Relaxed point defects in GaAs (F-43m)

Each is one defect in a periodic cell, named by the atoms that it adds and removes. Nearby atoms may have rearranged, and its site needn't be the most stable one. Unless it was free, the lattice is the bulk crystal's, which may come from another functional.

Zr in place of one Ga atom (As27Ga26Zr, charge +1), loosely relaxed in r2SCAN:
54
Lattice="-8.4997 0 8.4997 0 8.4997 8.4997 -8.4997 8.4997 0" pbc="T T T"
Ga -2.856 2.856 -0.001
Zr -8.502 8.504 0.151
Ga -5.662 2.842 2.823
Ga -2.892 0.025 2.879
Ga -0.014 2.893 2.878
Ga -8.484 5.608 2.878
Ga -5.606 8.475 2.878
As -4.248 4.25 4.24
As -7.088 7.086 4.246
As -9.908 9.913 4.246
Ga -5.647 0.038 5.64
Ga -8.475 2.848 5.64
Ga -2.827 2.837 5.648
Ga -5.669 5.662 5.648
Ga -0.024 5.656 5.642
Ga -2.853 8.466 5.639
Ga -11.324 5.677 5.667
Ga -8.498 8.5 5.669
Ga -5.674 11.325 5.668
As -7.085 4.26 7.074
As -9.912 7.086 7.081
As -4.266 7.081 7.072
As -12.731 9.92 7.072
As -7.085 9.914 7.08
As -9.912 12.741 7.074
Ga -5.62 2.879 8.45
Ga -14.144 5.649 8.5
Ga -2.879 5.622 8.451
Ga -8.496 5.674 8.495
Ga -11.324 8.503 8.494
Ga -5.673 8.498 8.494
Ga -8.501 11.327 8.495
As -9.911 4.255 9.906
As -12.738 7.084 9.907
As -7.085 7.087 9.91
As -9.913 9.915 9.91
As -4.259 9.917 9.907
As -7.086 12.746 9.906
As -12.75 12.75 9.921
As -15.441 10.047 10.03
As -10.056 15.452 10.03
Ga -11.334 5.66 11.322
Ga -5.674 5.678 11.322
Ga -8.499 8.501 11.323
Ga -11.325 11.323 11.322
As -9.917 7.081 12.729
As -7.081 9.922 12.729
As -12.729 9.927 12.769
As -9.93 12.729 12.768
As -15.569 12.773 12.769
As -12.77 15.575 12.769
As -9.949 9.936 15.52
As -15.552 15.57 15.523
As -12.75 12.753 15.558

Zr in place of one Ga atom (As27Ga26Zr, charge -1, atomic moments summing to 1.2 μB), loosely relaxed in r2SCAN:
54
Lattice="-8.4997 0 8.4997 0 8.4997 8.4997 -8.4997 8.4997 0" pbc="T T T"
Ga -8.51 5.664 2.864
Ga -11.333 8.492 2.862
Ga -5.664 8.51 2.862
Ga -8.488 11.338 2.864
As -4.249 4.251 4.252
As -7.077 7.078 4.273
As -9.92 9.924 4.273
Ga -11.333 5.668 5.664
Ga -5.659 5.661 5.687
Ga -8.499 8.501 5.679
Ga -11.339 11.341 5.687
As -7.083 4.235 7.083
As -9.92 7.081 7.095
As -4.234 7.083 7.085
As -12.764 9.919 7.084
As -7.078 9.921 7.095
As -9.915 12.766 7.083
Ga -8.498 5.65 8.503
Ga -11.349 8.502 8.503
Ga -5.649 8.5 8.503
Ga -14.171 11.33 8.533
Ga -8.5 11.351 8.503
Ga -11.327 14.171 8.533
As -9.918 4.237 9.922
As -12.762 7.082 9.922
As -7.081 7.082 9.912
As -9.917 9.919 9.912
As -4.236 9.92 9.922
As -12.749 12.75 9.897
As -7.081 12.765 9.922
As -15.529 9.971 10.005
As -9.969 15.53 10.005
Ga -11.331 5.668 11.326
Ga -8.499 8.501 11.332
Ga -11.34 11.34 11.327
Ga -5.667 11.333 11.325
Ga -14.157 14.161 11.327
As -9.919 7.079 12.745
As -12.753 9.92 12.743
As -7.079 9.922 12.744
As -15.574 12.746 12.742
As -9.924 12.755 12.742
As -12.745 15.582 12.743
Ga -11.355 8.515 14.137
Ga -8.516 11.358 14.135
Ga -16.981 14.143 14.135
Ga -14.143 16.987 14.137
Ga -14.165 11.334 14.164
As -10.003 10.005 15.473
As -15.495 15.497 15.473
As -12.749 12.751 15.574
Zr -8.499 8.501 16.985
Ga -11.348 11.349 16.98
Ga -14.15 14.152 16.979

Zr in place of one Ga atom (As27Ga26Zr, charge -3), loosely relaxed in r2SCAN:
54
Lattice="-8.4997 0 8.4997 0 8.4997 8.4997 -8.4997 8.4997 0" pbc="T T T"
Ga -2.191 2.246 0.559
As -4.279 4.271 4.217
As -7.118 7.121 4.171
As -9.913 9.918 4.188
Ga -2.82 2.845 5.623
Ga -8.386 2.987 5.571
Ga -5.732 5.686 5.621
Ga -8.505 8.514 5.646
Ga -2.45 8.173 6.132
As -9.919 12.78 7.049
As -7.031 4.276 7.109
As -4.34 6.983 7.1
As -9.919 7.08 7.075
As -12.743 9.925 7.057
As -7.061 9.924 7.067
Ga -8.499 5.677 8.516
Ga -11.339 8.496 8.508
Ga -5.688 8.472 8.504
Ga -8.499 11.352 8.472
Ga -11.373 14.135 8.549
Ga -14.17 11.284 8.556
As -9.963 15.734 9.722
As -7.114 12.841 9.847
As -12.825 7.114 9.88
As -15.653 9.852 9.859
As -9.921 9.938 9.921
As -4.305 9.887 9.947
As -9.848 4.31 10.023
As -7.067 7.066 9.958
As -12.725 12.666 9.97
Ga -8.596 14.323 11.168
Ga -11.38 5.715 11.287
Ga -8.513 8.503 11.337
Ga -5.702 11.389 11.255
Ga -11.371 16.921 11.32
Ga -14.15 8.617 11.358
Ga -16.871 11.36 11.355
Ga -14.139 14.119 11.373
Ga -11.331 11.265 11.47
As -9.913 7.04 12.713
As -7.054 9.949 12.71
As -9.871 12.868 12.663
As -15.463 12.682 12.835
As -12.724 15.529 12.795
As -12.596 9.722 12.912
Ga -5.668 8.471 14.14
Ga -16.925 14.168 14.106
Ga -13.963 11.31 14.237
Ga -11.368 14.061 14.247
As -10.392 10.631 15.014
As -15.664 15.678 15.557
As -12.625 12.651 15.788
Zr -8.95 9.051 16.413
Ga -14.179 14.193 16.818

Zr in place of one Ga atom (As27Ga26Zr, charge -2, atomic moments summing to 0.6 μB), relaxed in r2SCAN:
54
Lattice="-8.4997 0 8.4997 0 8.4997 8.4997 -8.4997 8.4997 0" pbc="T T T"
Ga -2.132 2.157 0.672
As -4.254 4.27 4.232
As -7.098 7.112 4.196
As -9.902 9.923 4.205
Ga -2.815 2.836 5.637
Ga -8.436 2.87 5.599
Ga -5.684 5.695 5.64
Ga -8.498 8.515 5.652
As -7.05 4.256 7.072
As -9.914 7.072 7.066
As -4.246 7.065 7.066
As -12.742 9.924 7.066
As -7.056 9.933 7.066
As -9.907 12.766 7.063
Ga -8.482 5.672 8.493
Ga -11.33 8.492 8.492
Ga -5.653 8.502 8.491
Ga -14.154 11.327 8.529
Ga -8.48 11.349 8.489
Ga -11.313 14.176 8.526
As -12.796 7.094 9.872
As -7.049 7.07 9.916
As -15.649 9.939 9.855
As -9.91 9.927 9.908
As -12.726 12.743 9.918
As -7.088 12.817 9.874
As -9.941 15.681 9.853
As -9.843 4.31 9.995
As -4.292 9.875 9.984
Ga -8.553 14.246 11.249
Ga -11.359 5.699 11.293
Ga -8.484 8.501 11.312
Ga -14.219 8.558 11.255
Ga -5.687 11.379 11.294
Ga -11.314 11.332 11.372
Ga -16.887 11.396 11.382
Ga -14.137 14.154 11.368
Ga -11.387 16.917 11.382
As -9.901 7.061 12.716
As -12.787 9.891 12.715
As -7.047 9.92 12.72
As -9.882 12.813 12.713
As -15.492 12.747 12.835
As -12.737 15.518 12.832
Ga -11.343 8.449 14.103
Ga -16.951 14.189 14.161
Ga -14.173 16.971 14.168
Ga -14.025 11.387 14.264
Ga -11.374 14.049 14.26
As -10.418 10.441 15.122
As -15.619 15.632 15.608
As -12.581 12.602 15.8
Zr -8.878 8.911 16.59
Ga -14.127 14.136 16.845

Zr in place of one Ga atom (As27Ga26Zr, atomic moments summing to 0.6 μB), loosely relaxed in r2SCAN:
54
Lattice="-8.4997 0 8.4997 0 8.4997 8.4997 -8.4997 8.4997 0" pbc="T T T"
Zr -8.493 8.492 0.101
Ga -0.002 2.849 2.852
Ga -8.486 5.647 2.852
As -4.244 4.249 4.239
As -7.071 7.085 4.247
As -9.918 9.912 4.247
Ga -8.489 2.851 5.638
Ga -2.829 2.836 5.659
Ga -11.326 5.671 5.659
Ga -5.661 5.662 5.659
Ga -8.495 8.499 5.66
As -7.078 4.247 7.075
As -9.91 7.083 7.077
As -4.25 7.083 7.071
As -12.741 9.915 7.071
As -7.081 9.916 7.078
As -9.913 12.751 7.076
Ga -5.63 2.858 8.483
Ga -2.862 5.64 8.483
Ga -8.496 5.661 8.491
Ga -11.326 8.503 8.492
Ga -5.665 8.496 8.493
Ga -8.495 11.338 8.492
As -9.91 4.238 9.904
As -12.732 7.076 9.906
As -7.084 7.081 9.908
As -9.908 9.918 9.908
As -4.256 9.92 9.907
As -12.746 12.749 9.915
As -7.078 12.758 9.904
As -15.44 10.005 10.022
As -10.051 15.489 10.025
Ga -11.321 5.659 11.321
Ga -5.673 5.665 11.325
Ga -8.496 8.5 11.327
Ga -11.319 11.334 11.325
Ga -5.667 11.338 11.321
Ga -14.101 8.493 11.371
Ga -2.889 8.503 11.374
As -9.911 7.077 12.737
As -7.078 9.921 12.737
As -15.578 12.745 12.75
As -9.911 12.751 12.749
As -12.72 9.922 12.762
As -12.771 15.574 12.763
Ga -8.501 5.646 14.138
Ga -11.335 8.495 14.146
Ga -5.654 8.504 14.146
Ga -14.163 11.325 14.159
As -9.957 9.965 15.507
As -15.525 15.525 15.504
As -12.743 12.747 15.56
Ga -11.349 11.343 16.979
Ga -14.136 14.15 16.979

Zr in place of one Ga atom (As27Ga26Zr, charge +1), relaxed in HSE06:
54
Lattice="-8.4997 0 8.4997 0 8.4997 8.4997 -8.4997 8.4997 0" pbc="T T T"
Zr -8.501 8.503 0.151
Ga -5.663 2.84 2.825
Ga -2.886 0.029 2.875
Ga -0.017 2.887 2.874
Ga -8.481 5.614 2.874
Ga -5.612 8.472 2.875
As -4.248 4.251 4.241
As -7.089 7.087 4.249
As -9.908 9.914 4.248
Ga -5.649 0.036 5.642
Ga -8.476 2.846 5.643
Ga -0.023 5.657 5.644
Ga -2.85 8.467 5.641
Ga -2.829 2.838 5.651
Ga -11.324 5.677 5.67
Ga -5.668 5.663 5.651
Ga -8.498 8.5 5.672
Ga -5.674 11.325 5.67
As -7.087 4.261 7.074
As -9.913 7.086 7.082
As -4.266 7.084 7.073
As -12.731 9.917 7.073
As -7.085 9.915 7.082
As -9.91 12.74 7.074
Ga -5.62 2.878 8.449
Ga -2.878 5.623 8.449
Ga -14.148 5.651 8.498
Ga -8.497 5.674 8.496
Ga -11.324 8.502 8.496
Ga -5.674 8.499 8.496
Ga -8.5 11.327 8.496
As -9.914 4.254 9.905
As -12.74 7.082 9.905
As -7.085 7.087 9.91
As -9.913 9.915 9.91
As -4.257 9.919 9.905
As -7.084 12.747 9.905
As -12.749 12.75 9.922
As -15.45 10.038 10.017
As -10.047 15.462 10.017
Ga -11.334 5.661 11.324
Ga -5.674 5.678 11.323
Ga -8.499 8.501 11.322
Ga -11.324 11.323 11.323
As -9.915 7.082 12.731
As -7.083 9.92 12.731
As -12.733 9.925 12.765
As -9.927 12.734 12.765
As -15.571 12.768 12.765
As -12.766 15.577 12.765
As -9.941 9.928 15.528
As -15.56 15.576 15.53
As -12.75 12.752 15.562
Ga -11.352 11.352 16.997

Zr in place of one Ga atom (As27Ga26Zr, atomic moments summing to 0.6 μB), relaxed in HSE06:
54
Lattice="-8.4997 0 8.4997 0 8.4997 8.4997 -8.4997 8.4997 0" pbc="T T T"
Zr -8.494 8.495 0.094
Ga -0.001 2.848 2.85
Ga -8.489 5.648 2.851
As -4.245 4.249 4.24
As -7.075 7.088 4.243
As -9.915 9.909 4.243
Ga -8.49 2.846 5.643
Ga -2.825 2.836 5.658
Ga -11.325 5.673 5.66
Ga -5.665 5.662 5.657
Ga -8.495 8.499 5.661
Ga -5.664 11.324 5.66
As -7.078 4.245 7.077
As -9.909 7.083 7.078
As -4.252 7.081 7.07
As -12.738 9.917 7.07
As -7.081 9.914 7.079
As -9.912 12.752 7.077
Ga -5.633 2.853 8.484
Ga -2.859 5.644 8.484
Ga -8.495 5.661 8.493
Ga -11.325 8.502 8.492
Ga -5.664 8.495 8.493
Ga -8.495 11.337 8.492
As -9.91 4.237 9.902
As -12.733 7.077 9.907
As -7.083 7.081 9.908
As -9.908 9.917 9.908
As -4.255 9.92 9.908
As -12.745 12.748 9.91
As -7.079 12.759 9.902
As -15.451 9.996 10.014
As -10.039 15.498 10.016
Ga -11.32 5.658 11.322
Ga -5.67 5.665 11.324
Ga -8.495 8.499 11.326
Ga -11.32 11.333 11.325
Ga -5.668 11.339 11.322
Ga -14.104 8.495 11.369
Ga -2.885 8.502 11.37
As -9.912 7.079 12.738
As -7.077 9.919 12.738
As -15.579 12.748 12.749
As -12.718 9.919 12.763
As -9.911 12.748 12.75
As -12.771 15.577 12.763
Ga -8.5 5.65 14.142
Ga -11.331 8.496 14.153
Ga -5.658 8.502 14.152
As -9.956 9.965 15.517
As -15.53 15.529 15.515
As -12.744 12.747 15.559
Ga -11.35 11.344 16.978
Ga -14.137 14.151 16.978

Zr in place of one Ga atom (As27Ga26Zr, charge -1, atomic moments summing to 1.2 μB), loosely relaxed in HSE06:
54
Lattice="-8.4997 0 8.4997 0 8.4997 8.4997 -8.4997 8.4997 0" pbc="T T T"
Ga -8.517 5.665 2.858
Ga -11.333 8.484 2.856
Ga -5.666 8.517 2.856
Ga -8.481 11.337 2.858
As -4.249 4.251 4.253
As -7.081 7.082 4.26
As -9.917 9.919 4.259
Ga -5.666 5.667 5.682
Ga -8.499 8.501 5.673
Ga -11.333 11.335 5.682
As -7.08 4.237 7.086
As -9.919 7.082 7.09
As -4.236 7.08 7.086
As -12.762 9.922 7.086
As -7.079 9.92 7.09
As -9.918 12.764 7.086
Ga -8.497 5.655 8.5
Ga -11.345 8.504 8.501
Ga -5.653 8.497 8.501
Ga -14.177 11.323 8.534
Ga -8.502 11.346 8.5
Ga -11.321 14.178 8.534
As -9.911 4.238 9.919
As -12.761 7.088 9.92
As -7.079 7.08 9.916
As -9.919 9.921 9.916
As -4.237 9.914 9.92
As -12.749 12.751 9.885
As -7.087 12.763 9.919
As -15.545 9.956 9.989
As -9.953 15.545 9.99
Ga -11.332 5.668 11.323
Ga -8.499 8.501 11.333
Ga -11.343 11.342 11.329
Ga -5.666 11.334 11.323
Ga -14.155 14.16 11.329
As -9.919 7.079 12.744
As -7.079 9.922 12.744
As -9.914 12.745 12.748
As -15.584 12.757 12.749
As -12.744 9.911 12.75
As -12.754 15.59 12.75
Ga -11.344 8.512 14.152
Ga -14.165 11.335 14.16
Ga -8.513 11.347 14.151
Ga -16.985 14.155 14.151
Ga -11.333 14.167 14.16
Ga -14.154 16.989 14.152
As -9.991 9.994 15.494
As -15.507 15.508 15.494
As -12.749 12.751 15.575
Zr -8.499 8.501 16.975
Ga -11.345 11.347 16.981
Ga -14.153 14.154 16.981

Zr in place of one Ga atom (As27Ga26Zr, charge -3), relaxed in HSE06:
54
Lattice="-8.4997 0 8.4997 0 8.4997 8.4997 -8.4997 8.4997 0" pbc="T T T"
Ga -2.192 2.246 0.559
As -4.274 4.266 4.218
As -7.119 7.107 4.173
As -9.919 9.922 4.184
Ga -2.821 2.844 5.626
Ga -8.384 2.993 5.564
Ga -5.726 5.678 5.622
Ga -8.505 8.516 5.637
Ga -2.454 8.167 6.134
As -9.92 12.782 7.048
As -7.031 4.274 7.11
As -4.34 6.975 7.108
As -9.913 7.088 7.073
As -12.743 9.923 7.056
As -7.069 9.924 7.064
Ga -8.501 5.676 8.51
Ga -11.337 8.499 8.507
Ga -5.689 8.476 8.499
Ga -8.498 11.357 8.472
Ga -14.17 11.283 8.558
Ga -11.367 14.133 8.557
As -9.959 15.753 9.703
As -12.824 7.116 9.879
As -7.075 7.073 9.95
As -15.661 9.85 9.858
As -9.915 9.938 9.915
As -4.305 9.883 9.946
As -7.115 12.84 9.857
As -9.85 4.312 10.021
As -12.727 12.665 9.979
Ga -8.605 14.332 11.16
Ga -11.384 5.713 11.29
Ga -8.513 8.508 11.339
Ga -5.697 11.388 11.258
Ga -11.37 16.917 11.319
Ga -14.154 8.614 11.362
Ga -16.874 11.361 11.358
Ga -14.147 14.126 11.37
Ga -11.326 11.26 11.472
As -9.916 7.042 12.711
As -7.053 9.949 12.708
As -9.874 12.873 12.662
As -15.457 12.682 12.841
As -12.728 15.522 12.798
As -12.591 9.716 12.912
Ga -5.671 8.472 14.142
Ga -16.928 14.169 14.108
Ga -13.956 11.306 14.242
Ga -11.366 14.06 14.256
As -10.395 10.628 15.008
As -15.665 15.677 15.564
As -12.614 12.642 15.801
Zr -8.939 9.064 16.399
Ga -14.177 14.187 16.823

Zr in place of one Ga atom (As27Ga26Zr, charge -2, atomic moments summing to 0.6 μB), relaxed in HSE06:
54
Lattice="-8.4997 0 8.4997 0 8.4997 8.4997 -8.4997 8.4997 0" pbc="T T T"
Ga -2.128 2.159 0.675
As -4.253 4.266 4.234
As -7.09 7.104 4.202
As -9.908 9.927 4.193
Ga -2.814 2.836 5.637
Ga -8.436 2.872 5.59
Ga -5.677 5.688 5.648
Ga -8.5 8.518 5.638
As -7.052 4.248 7.076
As -9.907 7.083 7.064
As -4.239 7.067 7.071
As -12.74 9.927 7.065
As -7.066 9.927 7.065
As -9.909 12.766 7.065
Ga -8.484 5.673 8.487
Ga -11.33 8.494 8.491
Ga -5.654 8.504 8.487
Ga -14.157 11.319 8.534
Ga -8.481 11.35 8.488
Ga -11.308 14.178 8.533
As -15.664 9.932 9.85
As -9.935 15.693 9.847
As -12.796 7.101 9.876
As -7.057 7.077 9.909
As -9.91 9.928 9.902
As -12.728 12.742 9.92
As -7.092 12.818 9.877
As -9.842 4.314 9.994
As -4.292 9.874 9.983
Ga -11.363 5.698 11.296
Ga -8.489 8.506 11.31
Ga -14.225 8.562 11.257
Ga -5.685 11.381 11.294
Ga -8.555 14.252 11.251
Ga -11.312 11.328 11.369
Ga -16.886 11.398 11.382
Ga -14.144 14.16 11.362
Ga -11.388 16.913 11.382
As -9.901 7.062 12.712
As -12.788 9.896 12.714
As -7.048 9.919 12.714
As -9.886 12.813 12.711
As -15.484 12.751 12.839
As -12.743 15.511 12.839
Ga -11.349 8.45 14.094
Ga -16.954 14.19 14.164
Ga -14.175 16.974 14.172
Ga -14.022 11.385 14.275
Ga -11.371 14.047 14.271
As -10.412 10.436 15.123
As -15.614 15.625 15.614
As -12.568 12.59 15.815
Zr -8.875 8.906 16.577
Ga -14.12 14.131 16.852

S in place of one As atom (As26Ga27S, charge -1), loosely relaxed in r2SCAN:
54
Lattice="-8.4997 0 8.4997 0 8.4997 8.4997 -8.4997 8.4997 0" pbc="T T T"
Ga -8.338 8.618 0.433
As -4.261 4.241 4.205
As -7.114 7.116 4.163
As -9.896 9.879 4.169
Ga -2.813 2.817 5.601
Ga -5.689 5.688 5.598
Ga -8.491 8.51 5.643
Ga -2.787 8.5 5.735
Ga -5.654 11.348 5.697
Ga -8.509 14.21 5.73
As -7.086 4.247 7.055
As -9.906 7.086 7.064
As -4.27 7.053 7.059
As -12.747 9.907 7.051
As -7.093 9.916 7.085
As -9.961 12.744 7.068
Ga -5.551 2.941 8.451
Ga -8.486 5.667 8.49
Ga -11.322 8.512 8.485
Ga -5.664 8.483 8.483
Ga -8.521 11.351 8.482
Ga -11.419 14.103 8.525
As -10.002 15.514 9.816
As -9.886 4.228 9.899
As -12.759 7.11 9.894
As -7.084 7.078 9.92
As -9.919 9.922 9.917
As -4.243 9.897 9.896
As -7.1 12.768 9.893
As -12.772 12.734 9.972
S -15.209 10.282 10.154
Ga -11.325 5.669 11.317
Ga -8.506 8.496 11.335
Ga -5.681 11.324 11.28
Ga -8.58 14.18 11.273
Ga -11.338 16.915 11.283
Ga -14.084 8.558 11.383
Ga -11.328 11.324 11.361
Ga -16.941 11.394 11.384
Ga -14.189 14.162 11.366
As -7.081 9.917 12.736
As -9.922 7.083 12.756
As -12.697 9.926 12.827
As -9.904 12.739 12.765
As -15.588 12.793 12.829
As -12.765 15.58 12.766
Ga -5.714 8.467 14.179
Ga -8.53 11.279 14.187
Ga -11.341 14.152 14.162
As -12.734 12.752 15.617
As -15.664 15.667 15.647
As -9.812 9.818 15.667
Ga -14.204 14.206 16.948
Ga -11.288 11.279 16.955

S in place of one As atom (As26Ga27S, charge -3), relaxed in r2SCAN:
54
Lattice="-8.4997 0 8.4997 0 8.4997 8.4997 -8.4997 8.4997 0" pbc="T T T"
Ga -8.439 8.566 0.488
Ga -0.16 2.092 2.031
Ga -6.414 8.337 2.031
Ga -5.656 2.845 2.813
As -4.231 4.271 4.236
As -7.103 7.132 4.186
As -9.872 9.899 4.182
Ga -5.655 5.738 5.62
Ga -11.261 11.347 5.616
Ga -8.492 2.798 5.746
Ga -11.34 5.656 5.721
Ga -14.195 8.504 5.746
Ga -8.51 8.492 5.656
As -7.065 9.938 7.044
As -7.043 4.279 7.089
As -9.905 7.092 7.117
As -4.218 7.13 7.06
As -12.71 9.953 7.086
As -9.873 12.785 7.062
Ga -11.301 2.857 8.465
Ga -14.138 5.708 8.47
Ga -8.497 5.651 8.538
Ga -2.813 5.693 8.469
Ga -11.341 8.501 8.542
Ga -5.681 8.503 8.49
Ga -8.494 11.326 8.491
Ga -13.998 11.494 8.503
As -9.891 4.213 9.945
As -4.232 9.907 9.912
As -7.092 12.776 9.914
As -12.784 7.117 9.954
As -7.057 7.069 9.955
As -9.92 9.941 9.956
As -12.636 12.859 9.979
As -9.995 15.506 9.974
S -14.783 10.713 10.512
Ga -11.282 5.714 11.337
Ga -8.504 8.489 11.359
Ga -11.385 11.283 11.45
Ga -8.546 14.13 11.403
Ga -11.374 16.954 11.4
Ga -14.215 14.101 11.45
As -12.796 9.797 12.733
As -15.704 12.695 12.74
As -9.893 7.1 12.825
As -7.065 9.93 12.771
As -9.917 12.708 12.828
As -12.789 15.576 12.826
Ga -14.128 11.368 14.058
Ga -11.289 8.642 14.183
Ga -16.858 14.208 14.188
As -12.773 12.729 15.594
As -9.805 9.842 15.708
As -15.653 15.699 15.708

S in place of one As atom (As26Ga27S, charge -2, atomic moments summing to 0.6 μB), loosely relaxed in r2SCAN:
54
Lattice="-8.4997 0 8.4997 0 8.4997 8.4997 -8.4997 8.4997 0" pbc="T T T"
Ga -8.427 8.569 0.463
Ga -0.141 2.14 2.112
Ga -6.37 8.356 2.107
As -4.235 4.264 4.23
As -7.146 7.103 4.173
As -9.898 9.853 4.172
Ga -2.759 2.857 5.605
Ga -5.643 5.741 5.604
Ga -8.476 2.804 5.75
Ga -11.336 5.661 5.713
Ga -8.505 8.494 5.665
Ga -14.194 8.519 5.751
As -7.041 4.296 7.083
As -9.907 7.092 7.115
As -4.228 7.122 7.066
As -7.072 9.931 7.053
As -12.699 9.953 7.083
As -9.884 12.774 7.069
Ga -5.49 3.007 8.492
Ga -14.139 5.679 8.472
Ga -8.483 5.668 8.53
Ga -2.813 5.694 8.465
Ga -11.325 8.517 8.536
Ga -5.679 8.505 8.489
Ga -8.492 11.328 8.49
As -9.896 4.215 9.909
As -12.781 7.114 9.923
As -7.058 7.085 9.947
As -9.905 9.941 9.949
As -4.246 9.907 9.914
As -7.09 12.763 9.917
As -12.637 12.86 9.975
As -9.991 15.514 9.962
S -14.787 10.712 10.548
Ga -5.666 11.336 11.318
Ga -11.293 5.702 11.35
Ga -8.498 8.495 11.356
Ga -11.364 11.289 11.426
Ga -14.21 14.124 11.424
Ga -8.572 14.099 11.379
Ga -11.407 16.929 11.378
As -12.757 9.813 12.741
As -15.685 12.732 12.744
As -9.891 7.101 12.81
As -7.069 9.927 12.774
As -9.922 12.696 12.839
As -12.804 15.571 12.837
Ga -14.144 11.348 14.059
Ga -11.281 8.607 14.204
Ga -16.894 14.209 14.207
As -12.772 12.731 15.572
As -9.801 9.863 15.724
As -15.633 15.691 15.721
Ga -11.33 11.351 16.963

S in place of one As atom (As63Ga64S, charge +1), relaxed in r2SCAN:
128
Lattice="-11.3329 0 11.3329 0 11.3329 11.3329 -11.3329 11.3329 0" pbc="T T T"
Ga -5.671 2.835 2.834
Ga -8.497 5.661 2.835
Ga -2.832 5.665 2.842
Ga -5.668 8.5 2.842
Ga -0.024 2.857 2.854
Ga -8.481 11.312 2.852
As -4.252 4.249 4.249
As -7.083 7.081 4.25
As -9.932 9.923 4.242
As -12.741 12.732 4.241
Ga -5.669 0.002 5.664
Ga -2.831 2.841 5.664
Ga -5.664 5.668 5.669
Ga -0.009 5.663 5.663
Ga -14.166 8.501 5.665
Ga -8.491 8.5 5.665
Ga -2.836 8.496 5.669
Ga -11.331 11.333 5.683
Ga -5.669 11.322 5.664
Ga -8.5 14.165 5.684
As -7.084 4.249 7.081
As -9.918 7.083 7.081
As -4.25 7.083 7.085
As -12.752 9.915 7.084
As -7.083 9.917 7.085
As -15.582 12.749 7.082
As -9.916 12.749 7.091
As -12.748 15.582 7.084
Ga -5.668 2.841 8.5
Ga -8.491 5.665 8.5
Ga -2.835 5.667 8.498
Ga -17.001 8.5 8.498
Ga -11.331 8.502 8.5
Ga -5.665 8.497 8.498
Ga -0.009 8.499 8.5
Ga -14.165 11.335 8.501
Ga -8.497 11.33 8.505
Ga -2.833 11.323 8.499
Ga -11.335 14.167 8.505
Ga -5.669 14.163 8.501
Ga -8.503 16.998 8.502
As -9.936 4.243 9.921
As -12.753 7.087 9.912
As -7.084 7.084 9.918
As -15.583 9.916 9.915
As -9.917 9.918 9.917
As -4.251 9.917 9.917
As -18.424 12.733 9.924
As -12.749 12.749 9.917
As -7.084 12.751 9.917
As -15.582 15.582 9.917
As -9.915 15.581 9.917
As -12.749 18.415 9.917
Ga -8.479 2.857 11.308
Ga -11.334 5.685 11.332
Ga -5.669 5.664 11.325
Ga -14.166 8.502 11.335
Ga -8.498 8.505 11.331
Ga -2.832 8.5 11.325
Ga -16.984 11.334 11.334
Ga -11.333 11.333 11.334
Ga -5.672 11.33 11.33
Ga -0.018 11.317 11.314
Ga -14.162 14.167 11.33
Ga -8.501 14.165 11.334
Ga -2.851 14.165 11.332
Ga -11.336 16.993 11.33
Ga -5.67 16.998 11.335
Ga -8.503 19.817 11.334
As -12.744 4.244 12.729
As -15.584 7.083 12.748
As -9.916 7.091 12.749
As -18.424 9.923 12.733
As -12.75 9.917 12.749
As -7.084 9.918 12.75
As -15.575 12.75 12.75
As -9.917 12.749 12.749
As -4.258 12.749 12.748
As -7.084 15.582 12.749
As -9.917 18.407 12.749
S -21.248 12.742 12.754
As -18.424 15.573 12.768
As -12.749 15.581 12.75
As -15.583 18.415 12.751
As -12.74 21.257 12.763
Ga -8.5 5.683 14.165
Ga -11.335 8.504 14.167
Ga -5.668 8.502 14.163
Ga -14.162 11.33 14.168
Ga -8.501 11.334 14.165
Ga -2.848 11.334 14.163
Ga -16.983 14.164 14.166
Ga -11.332 14.164 14.164
Ga -14.163 16.998 14.163
Ga -11.33 19.817 14.163
As -12.749 7.085 15.582
As -15.581 9.916 15.583
As -9.916 9.917 15.581
As -12.75 12.75 15.581
As -7.084 12.75 15.581
As -18.424 12.767 15.575
As -21.23 15.574 15.575
As -15.58 15.586 15.584
As -9.917 15.582 15.581
As -18.414 18.42 15.585
As -12.75 18.417 15.583
As -15.584 21.25 15.583
Ga -8.503 8.502 16.997
Ga -11.336 11.33 16.993
Ga -14.165 14.163 16.996
Ga -8.498 14.167 16.994
Ga -16.999 17.001 16.999
Ga -11.33 16.997 16.995
As -12.749 9.916 18.414
As -9.918 12.749 18.407
As -15.584 12.752 18.415
As -18.414 15.587 18.419
As -12.752 15.586 18.413
As -21.248 18.415 18.415
As -15.583 18.419 18.415
As -18.417 21.25 18.415
Ga -8.504 11.334 19.818
Ga -11.334 14.164 19.815
Ga -14.168 17 19.83
As -15.586 15.586 21.246
As -18.416 18.417 21.248
As -12.743 12.766 21.255
As -21.236 21.256 21.258
